Relaxed structures: Fm-3m ScSe(100) on Fm-3m Cu(100)

4 cells of ScSe(100) on 9 of Cu(100), with [01-1] along [011]; the film is strained by −1.8% and −1.8% in the plane and +0.7% along its normal. The learned potential PET-MAD placed the film on the substrate, for up to three pairs of terminations. DFT then relaxed up to 6 Å on each side of the interface, with the rest of the substrate held and the rest of the film rigid, and the same atoms of each slab alone.

The interface (63 Cu, 20 Sc and 20 Se atoms), relaxed in r2SCAN+rVV10:
103
Lattice="7.5718 0 0 0 7.5718 0 0 0 38.4" pbc="T T F"
Cu 0 2.523 7.037
Cu 2.524 2.523 7.037
Cu 5.048 2.523 7.037
Cu 0 5.047 7.037
Cu 2.524 5.047 7.037
Cu 5.048 5.047 7.037
Cu 0 7.57 7.037
Cu 2.524 7.57 7.037
Cu 5.048 7.57 7.037
Cu 1.261 1.261 8.755
Cu 3.785 1.261 8.755
Cu 6.309 1.261 8.755
Cu 1.261 3.784 8.755
Cu 3.785 3.784 8.755
Cu 6.309 3.784 8.755
Cu 1.261 6.308 8.755
Cu 3.785 6.308 8.755
Cu 6.309 6.308 8.755
Cu 0.001 0.001 10.532
Cu 2.525 0.001 10.532
Cu 5.048 0.001 10.532
Cu 0.001 2.525 10.532
Cu 2.525 2.525 10.532
Cu 5.048 2.525 10.532
Cu 0.001 5.049 10.532
Cu 2.525 5.049 10.532
Cu 5.048 5.049 10.532
Cu 1.262 1.262 12.286
Cu 3.786 1.262 12.286
Cu 6.31 1.262 12.286
Cu 1.262 3.786 12.286
Cu 3.786 3.786 12.286
Cu 6.31 3.786 12.286
Cu 1.262 6.31 12.286
Cu 3.786 6.31 12.286
Cu 6.31 6.31 12.286
Cu 0.004 2.52 14.077
Cu 2.542 2.521 14.078
Cu 5.026 2.521 14.076
Cu 0.003 5.069 14.076
Cu 2.538 5.064 14.07
Cu 5.031 5.065 14.069
Cu 0.003 7.553 14.078
Cu 2.538 7.558 14.07
Cu 5.032 7.557 14.07
Cu 1.297 1.227 15.807
Cu 6.28 1.228 15.793
Cu 1.296 3.816 15.794
Cu 6.281 3.815 15.779
Cu 3.782 1.216 15.878
Cu 3.781 3.825 15.866
Cu 1.308 6.314 15.88
Cu 6.272 6.314 15.866
Cu 3.781 6.314 15.959
Cu 7.569 2.527 17.372
Cu 5.061 2.525 17.517
Cu 7.571 5.034 17.52
Cu 0 0.011 17.552
Cu 2.513 2.524 17.552
Cu 5.058 0.01 17.734
Cu 2.515 5.038 17.738
Cu 5.06 5.036 17.698
Cu 2.519 0.005 17.77
Sc 0.137 2.402 19.836
Sc 3.917 2.392 19.937
Sc 0.15 6.194 19.938
Sc 3.908 6.202 20.055
Se 5.821 0.513 20.343
Se 2.026 4.29 20.343
Se 5.814 4.299 20.343
Se 2.018 0.523 20.351
Se 0.134 2.406 22.911
Se 3.92 2.407 22.918
Se 0.133 6.192 22.918
Se 3.92 6.192 22.927
Sc 5.803 0.505 23.047
Sc 2.035 4.309 23.048
Sc 5.805 4.307 23.045
Sc 2.036 0.503 23.052
Se 2.027 0.514 25.718
Se 5.813 0.514 25.718
Sc 0.134 2.407 25.718
Sc 3.92 2.407 25.718
Se 2.027 4.3 25.718
Se 5.813 4.3 25.718
Sc 0.134 6.193 25.718
Sc 3.92 6.193 25.718
Se 0.132 2.396 28.372
Se 3.918 2.396 28.372
Se 0.132 6.182 28.372
Se 3.918 6.182 28.372
Sc 2.026 0.503 28.55
Sc 5.812 0.503 28.55
Sc 2.026 4.288 28.55
Sc 5.812 4.288 28.55
Sc 0.132 2.396 30.947
Sc 3.918 2.396 30.947
Sc 0.132 6.182 30.947
Sc 3.918 6.182 30.947
Se 2.025 0.503 31.35
Se 5.811 0.503 31.35
Se 2.025 4.289 31.35
Se 5.811 4.289 31.35

The strained slab of Fm-3m ScSe(100) alone (20 Sc and 20 Se atoms), relaxed in r2SCAN+rVV10:
40
Lattice="7.5718 0 0 0 7.5718 0 0 0 25.6" pbc="T T F"
Se 2.027 0.517 7.09
Se 5.813 0.517 7.089
Se 2.027 4.303 7.089
Se 5.813 4.303 7.089
Sc 0.134 2.41 7.601
Sc 3.92 2.41 7.601
Sc 0.134 6.196 7.601
Sc 3.92 6.196 7.601
Sc 2.027 0.519 9.906
Sc 5.813 0.518 9.906
Sc 2.027 4.304 9.906
Sc 5.813 4.304 9.906
Se 0.134 2.412 10.165
Se 3.92 2.412 10.165
Se 0.134 6.197 10.165
Se 3.92 6.197 10.165
Se 2.028 0.523 12.808
Se 5.814 0.523 12.808
Sc 0.135 2.416 12.808
Sc 3.921 2.416 12.808
Se 2.028 4.309 12.808
Se 5.814 4.309 12.808
Sc 0.135 6.202 12.808
Sc 3.921 6.202 12.808
Se 0.132 2.405 15.461
Se 3.918 2.405 15.461
Se 0.132 6.191 15.461
Se 3.918 6.191 15.461
Sc 2.027 0.511 15.64
Sc 5.813 0.511 15.64
Sc 2.027 4.297 15.64
Sc 5.813 4.297 15.64
Sc 0.133 2.405 18.037
Sc 3.918 2.405 18.037
Sc 0.133 6.191 18.037
Sc 3.918 6.191 18.037
Se 2.025 0.512 18.44
Se 5.811 0.512 18.44
Se 2.025 4.298 18.44
Se 5.811 4.298 18.44
